Relaxed structures from a DFT study of the bcc Mo(110) / MnP-type PtSi(010) junction

They can include metastable forms and reference structures, such as a clean host or a free molecule. Learned potentials proposed many of the starting structures, and made any amorphous part.

The stack (70 Mo, 42 Pt and 42 Si atoms), relaxed in r2SCAN under constraints:
154
Lattice="5.5368 0 0 -0.4548 17.9309 0 0 0 36" pbc="T T F"
Mo 0.956 1.281 6.5
Mo 3.725 1.281 6.5
Mo 0.1 3.842 6.5
Mo 2.869 3.842 6.5
Mo 2.013 6.404 6.5
Mo 4.781 6.404 6.5
Mo 1.157 8.965 6.5
Mo 3.925 8.965 6.5
Mo 0.301 11.527 6.5
Mo 3.069 11.527 6.5
Mo 2.213 14.089 6.5
Mo 4.982 14.089 6.5
Mo 1.357 16.65 6.5
Mo 4.126 16.65 6.5
Mo 0 0 8.721
Mo 2.768 0 8.721
Mo 1.912 2.562 8.721
Mo 4.681 2.562 8.721
Mo 1.057 5.123 8.721
Mo 3.825 5.123 8.721
Mo 0.201 7.685 8.721
Mo 2.969 7.685 8.721
Mo 2.113 10.246 8.721
Mo 4.881 10.246 8.721
Mo 1.257 12.808 8.721
Mo 4.026 12.808 8.721
Mo 0.401 15.369 8.721
Mo 3.17 15.369 8.721
Mo 0.963 1.275 10.945
Mo 0.088 3.841 10.943
Mo 4.775 6.402 10.94
Mo 1.152 8.965 10.943
Mo 3.934 8.959 10.942
Mo 0.31 11.525 10.932
Mo 3.081 11.52 10.939
Mo 2.219 14.091 10.932
Mo 4.979 14.098 10.936
Mo 1.362 16.649 10.946
Mo 3.727 1.281 10.952
Mo 2.856 3.844 10.952
Mo 2.002 6.411 10.952
Mo 4.118 16.661 10.953
Mo 1.898 2.551 13.133
Mo 3.799 5.13 13.145
Mo 2.145 10.247 13.149
Mo 1.278 12.819 13.118
Mo 4.046 12.803 13.119
Mo 0.406 15.381 13.142
Mo 2.768 0.01 13.209
Mo 4.686 2.53 13.159
Mo 1.014 5.129 13.19
Mo 0.189 7.696 13.21
Mo 2.951 7.69 13.162
Mo 4.909 10.251 13.184
Mo 3.156 15.352 13.186
Mo -0.452 17.913 13.175
Mo 2.873 3.793 15.21
Mo 0.383 11.624 15.274
Mo 2.214 14.037 15.292
Mo 5.029 14.103 15.334
Mo 0.966 1.302 15.397
Mo 3.731 1.274 15.425
Mo 0.035 3.846 15.404
Mo 4.643 6.351 15.374
Mo 1.993 6.474 15.39
Mo 3.916 8.924 15.392
Mo 1.248 9.03 15.392
Mo 3.101 11.549 15.358
Mo 1.331 16.576 15.426
Mo 4.112 16.631 15.378
Si 0.112 0.025 17.289
Si 1.634 2.89 17.291
Si 0.745 5.297 17.38
Pt 0.143 7.698 17.44
Pt 5.049 10.402 17.387
Si 4.262 12.94 17.415
Si 2.486 17.643 17.373
Si 1.845 11.013 17.531
Pt 3.152 4.857 17.553
Pt 2.721 15.113 17.692
Pt -0.056 15.466 17.737
Pt 2.804 8.822 17.93
Pt 2.746 12.526 19.34
Si 1.033 14.258 19.435
Si 1.474 2.137 19.528
Si 3.813 16.142 19.541
Pt 3.256 0.488 19.637
Si 4.097 4.329 19.599
Si 1.181 8.179 19.593
Si 3.893 10.226 19.551
Pt -0.005 12.018 19.63
Pt 0.364 5.907 19.721
Pt 0.029 17.809 19.669
Pt 3.123 6.606 19.754
Si 1.869 11.272 21.246
Si 4.954 1.253 21.315
Pt 3.142 2.875 21.301
Pt 0.365 3.535 21.279
Si 2.1 5.199 21.337
Pt 0.166 9.589 21.348
Pt 2.803 14.82 21.323
Si 4.78 7.283 21.38
Pt 2.949 8.942 21.401
Si 4.607 13.228 21.391
Pt 0.037 15.517 21.42
Si 1.807 17.126 21.35
Si 1.356 2.253 23.139
Si 4.059 4.216 23.138
Pt 2.832 12.536 23.103
Pt 3.141 0.577 23.153
Pt 0.23 5.896 23.168
Pt 2.983 6.562 23.167
Si 1.195 8.231 23.158
Si 3.877 10.24 23.181
Pt 0.082 11.873 23.21
Si 1.044 14.18 23.176
Si 3.747 16.18 23.152
Pt -0.073 17.872 23.16
Si 4.921 1.245 24.968
Pt 3.129 2.895 24.968
Pt 0.348 3.573 24.968
Si 2.067 5.229 24.968
Si 4.769 7.222 24.968
Pt 2.977 8.872 24.968
Pt 0.197 9.55 24.968
Si 1.916 11.206 24.968
Si 4.618 13.199 24.968
Pt 2.826 14.849 24.968
Pt 0.045 15.527 24.968
Si 1.764 17.183 24.968
Pt 3.132 0.593 26.782
Si 1.34 2.243 26.782
Si 4.041 4.236 26.782
Pt 0.224 5.892 26.782
Pt 2.98 6.57 26.782
Si 1.188 8.22 26.782
Si 3.89 10.213 26.782
Pt 0.072 11.869 26.782
Pt 2.828 12.547 26.782
Si 1.036 14.197 26.782
Si 3.738 16.19 26.782
Pt -0.08 17.846 26.782
Si 4.921 1.245 28.596
Pt 3.129 2.895 28.596
Pt 0.348 3.573 28.596
Si 2.067 5.229 28.596
Si 4.769 7.222 28.596
Pt 2.977 8.872 28.596
Pt 0.197 9.55 28.596
Si 1.916 11.206 28.596
Si 4.618 13.199 28.596
Pt 2.826 14.849 28.596
Pt 0.045 15.527 28.596
Si 1.764 17.183 28.596

The stack (69 Mo, 42 Pt and 42 Si atoms), relaxed in r2SCAN under constraints:
153
Lattice="5.5368 0 0 -0.4548 17.9309 0 0 0 36" pbc="T T F"
Mo 0.956 1.281 6.5
Mo 3.725 1.281 6.5
Mo 0.1 3.842 6.5
Mo 2.869 3.842 6.5
Mo 2.013 6.404 6.5
Mo 4.781 6.404 6.5
Mo 1.157 8.965 6.5
Mo 3.925 8.965 6.5
Mo 0.301 11.527 6.5
Mo 3.069 11.527 6.5
Mo 2.213 14.089 6.5
Mo 4.982 14.089 6.5
Mo 1.357 16.65 6.5
Mo 4.126 16.65 6.5
Mo 0 0 8.721
Mo 2.768 0 8.721
Mo 1.912 2.562 8.721
Mo 4.681 2.562 8.721
Mo 1.057 5.123 8.721
Mo 3.825 5.123 8.721
Mo 0.201 7.685 8.721
Mo 2.969 7.685 8.721
Mo 2.113 10.246 8.721
Mo 4.881 10.246 8.721
Mo 1.257 12.808 8.721
Mo 4.026 12.808 8.721
Mo 0.401 15.369 8.721
Mo 3.17 15.369 8.721
Mo 0.97 1.279 10.941
Mo 3.738 1.29 10.93
Mo 4.766 6.41 10.935
Mo 1.144 8.972 10.941
Mo 3.904 8.964 10.937
Mo 3.06 11.525 10.937
Mo 2.217 14.075 10.937
Mo 5.002 14.072 10.942
Mo 1.378 16.643 10.934
Mo 4.146 16.634 10.933
Mo 0.101 3.851 10.95
Mo 2.861 3.856 10.953
Mo 1.991 6.419 10.962
Mo 0.286 11.508 10.962
Mo 0.034 0.017 13.124
Mo 2.849 0.004 13.119
Mo 0.45 15.365 13.142
Mo 1.945 2.566 13.173
Mo 4.702 2.571 13.164
Mo 1.002 5.132 13.174
Mo 3.773 5.139 13.174
Mo 0.114 7.688 13.166
Mo 2.913 7.683 13.178
Mo 2.09 10.212 13.171
Mo 4.829 10.221 13.176
Mo 1.272 12.791 13.167
Mo 4.01 12.807 13.159
Mo 3.254 15.366 13.155
Mo 1.433 16.673 15.198
Mo 1.074 1.216 15.289
Mo 0.046 3.858 15.304
Mo 2.857 3.863 15.302
Mo 1.151 8.963 15.281
Mo 0.122 11.425 15.329
Mo 4.231 16.671 15.339
Mo 1.844 6.407 15.382
Mo 4.677 6.488 15.354
Mo 2.981 11.363 15.395
Mo 2.225 14.054 15.372
Mo 5.106 14.136 15.381
Mo 3.827 1.301 15.456
Si 3.914 12.862 17.143
Si 1.265 12.656 17.192
Pt 4.058 9.465 17.258
Si 3.238 5.725 17.398
Si 0.362 7.787 17.382
Si 2.594 17.675 17.358
Si 0.32 1.905 17.497
Pt 3.665 15.342 17.629
Pt 4.06 3.43 17.744
Pt 1.343 4.212 17.698
Pt 1.293 10.194 17.666
Pt 0.874 15.97 17.685
Si 4.876 10.779 19.104
Pt 4.153 7.125 19.174
Si 2.409 8.824 19.181
Pt 1.348 0.49 19.329
Pt 4.112 1.037 19.253
Si 2.317 2.759 19.321
Si 5.163 4.865 19.32
Si 2.007 14.669 19.348
Si 4.687 16.707 19.262
Pt 1.39 6.55 19.374
Pt 3.923 13.085 19.496
Pt 1.16 12.382 19.558
Si 3.146 5.817 21.037
Pt 4.053 9.42 20.988
Si 0.389 1.804 21.117
Pt 4.168 3.471 21.078
Si 0.32 7.782 21.123
Si 2.992 11.672 21.133
Pt 1.017 16.091 21.13
Si 2.771 17.723 21.103
Pt 1.401 4.131 21.168
Pt 1.261 10.034 21.204
Si 0.096 13.798 21.153
Pt 3.804 15.43 21.181
Pt 1.413 0.484 22.927
Pt 4.167 1.151 22.903
Si 2.393 2.8 22.935
Si 5.082 4.783 22.919
Pt 4.045 7.117 22.876
Si 2.256 8.745 22.948
Si 4.95 10.729 22.891
Pt 1.105 12.437 22.928
Pt 3.86 13.08 22.932
Si 2.056 14.751 22.931
Si 4.771 16.763 22.943
Pt 1.281 6.438 22.968
Si 0.419 1.797 24.736
Pt 4.164 3.447 24.736
Pt 1.383 4.125 24.736
Si 3.102 5.782 24.736
Si 0.267 7.774 24.736
Pt 4.012 9.424 24.736
Pt 1.232 10.102 24.736
Si 2.951 11.759 24.736
Si 0.116 13.751 24.736
Pt 3.861 15.401 24.736
Pt 1.08 16.079 24.736
Si 2.799 17.736 24.736
Pt 1.41 0.468 26.55
Pt 4.167 1.146 26.55
Si 2.375 2.795 26.55
Si 5.077 4.788 26.55
Pt 1.259 6.445 26.55
Pt 4.015 7.123 26.55
Si 2.223 8.772 26.55
Si 4.925 10.765 26.55
Pt 1.107 12.422 26.55
Pt 3.864 13.1 26.55
Si 2.072 14.749 26.55
Si 4.773 16.742 26.55
Si 0.419 1.797 28.364
Pt 4.164 3.447 28.364
Pt 1.383 4.125 28.364
Si 3.102 5.782 28.364
Si 0.267 7.774 28.364
Pt 4.012 9.424 28.364
Pt 1.232 10.102 28.364
Si 2.951 11.759 28.364
Si 0.116 13.751 28.364
Pt 3.861 15.401 28.364
Pt 1.08 16.079 28.364
Si 2.799 17.736 28.364

One of the parted halves (70 Mo atoms), relaxed in r2SCAN with the first 28 atoms held:
70
Lattice="5.5368 0 0 -0.4548 17.9309 0 0 0 36" pbc="T T F"
Mo 0.956 1.281 6.5
Mo 3.725 1.281 6.5
Mo 0.1 3.842 6.5
Mo 2.869 3.842 6.5
Mo 2.013 6.404 6.5
Mo 4.781 6.404 6.5
Mo 1.157 8.965 6.5
Mo 3.925 8.965 6.5
Mo 0.301 11.527 6.5
Mo 3.069 11.527 6.5
Mo 2.213 14.089 6.5
Mo 4.982 14.089 6.5
Mo 1.357 16.65 6.5
Mo 4.126 16.65 6.5
Mo 0 0 8.721
Mo 2.768 0 8.721
Mo 1.912 2.562 8.721
Mo 4.681 2.562 8.721
Mo 1.057 5.123 8.721
Mo 3.825 5.123 8.721
Mo 0.201 7.685 8.721
Mo 2.969 7.685 8.721
Mo 2.113 10.246 8.721
Mo 4.881 10.246 8.721
Mo 1.257 12.808 8.721
Mo 4.026 12.808 8.721
Mo 0.401 15.369 8.721
Mo 3.17 15.369 8.721
Mo 0.956 1.28 10.943
Mo 3.724 1.28 10.943
Mo 0.1 3.842 10.943
Mo 2.868 3.841 10.943
Mo 2.013 6.403 10.943
Mo 4.781 6.403 10.943
Mo 1.157 8.964 10.943
Mo 3.925 8.965 10.943
Mo 0.301 11.526 10.944
Mo 3.069 11.526 10.943
Mo 2.213 14.088 10.943
Mo 4.982 14.088 10.943
Mo 1.357 16.649 10.943
Mo 4.126 16.649 10.943
Mo 0 -0.002 13.177
Mo 1.912 2.56 13.177
Mo 4.681 2.56 13.177
Mo 1.057 5.122 13.177
Mo 3.825 5.122 13.177
Mo 0.201 7.683 13.177
Mo 2.969 7.683 13.177
Mo 2.113 10.245 13.177
Mo 4.881 10.245 13.177
Mo 1.257 12.806 13.177
Mo 4.025 12.806 13.177
Mo 0.401 15.368 13.177
Mo 3.17 15.367 13.177
Mo 2.314 17.929 13.177
Mo 0.955 1.279 15.286
Mo 3.724 1.278 15.286
Mo 0.1 3.84 15.286
Mo 2.868 3.84 15.286
Mo 2.013 6.401 15.286
Mo 4.781 6.402 15.286
Mo 1.157 8.963 15.286
Mo 3.925 8.963 15.287
Mo 0.301 11.525 15.286
Mo 3.07 11.524 15.287
Mo 2.212 14.087 15.286
Mo 4.981 14.086 15.286
Mo 1.358 16.648 15.286
Mo 4.126 16.648 15.286

One of the parted halves (42 Pt and 42 Si atoms), relaxed in r2SCAN with the first 36 atoms held:
84
Lattice="5.5368 0 0 -0.4548 17.9309 0 0 0 36" pbc="T T F"
Pt 4.508 0.095 24.829
Si 0.69 1.751 24.829
Si 3.392 3.744 24.829
Pt 1.6 5.393 24.829
Pt 4.357 6.072 24.829
Si 0.539 7.728 24.829
Si 3.241 9.721 24.829
Pt 1.449 11.37 24.829
Pt 4.205 12.049 24.829
Si 0.387 13.705 24.829
Si 3.089 15.698 24.829
Pt 1.297 17.347 24.829
Si 2.664 0.757 26.643
Pt 4.383 2.414 26.643
Pt 1.603 3.092 26.643
Si 5.348 4.742 26.643
Si 2.513 6.734 26.643
Pt 4.232 8.391 26.643
Pt 1.451 9.069 26.643
Si 5.196 10.719 26.643
Si 2.361 12.711 26.643
Pt 4.08 14.368 26.643
Pt 1.3 15.046 26.643
Si 5.045 16.696 26.643
Pt 4.508 0.095 28.456
Si 0.69 1.751 28.456
Si 3.392 3.744 28.456
Pt 1.6 5.393 28.456
Pt 4.357 6.072 28.456
Si 0.539 7.728 28.456
Si 3.241 9.721 28.456
Pt 1.449 11.37 28.456
Pt 4.205 12.049 28.456
Si 0.387 13.705 28.456
Si 3.089 15.698 28.456
Pt 1.297 17.347 28.456
Si 0.7 1.627 17.546
Si 0.547 7.603 17.546
Si 0.396 13.58 17.546
Si 3.367 3.86 17.605
Si 3.215 9.838 17.604
Si 3.064 15.815 17.605
Pt 4.431 0.085 17.826
Pt 1.513 5.414 17.781
Pt 4.279 6.06 17.826
Pt 1.362 11.391 17.782
Pt 4.127 12.038 17.827
Pt 1.21 17.369 17.782
Si 2.686 0.774 19.38
Pt 4.382 2.47 19.425
Pt 1.601 3.03 19.378
Si 5.377 4.727 19.397
Si 2.534 6.751 19.38
Pt 4.23 8.447 19.423
Pt 1.449 9.006 19.377
Si 5.226 10.704 19.397
Si 2.382 12.728 19.38
Pt 4.078 14.425 19.425
Pt 1.297 14.983 19.376
Si 5.074 16.681 19.397
Si 0.687 1.74 21.186
Si 3.384 3.755 21.198
Pt 1.589 5.393 21.215
Si 0.535 7.717 21.186
Si 3.233 9.732 21.198
Pt 1.437 11.37 21.215
Si 0.383 13.694 21.185
Si 3.081 15.709 21.199
Pt 1.285 17.347 21.214
Pt 4.496 0.092 21.255
Pt 4.344 6.069 21.254
Pt 4.193 12.046 21.254
Si 2.67 0.758 23.02
Pt 4.393 2.429 23.021
Pt 1.615 3.078 23.006
Si 5.357 4.735 23.029
Si 2.518 6.735 23.02
Pt 4.241 8.406 23.021
Pt 1.463 9.055 23.006
Si 5.206 10.712 23.029
Si 2.366 12.712 23.02
Pt 4.09 14.382 23.022
Pt 1.311 15.032 23.005
Si 5.054 16.689 23.029
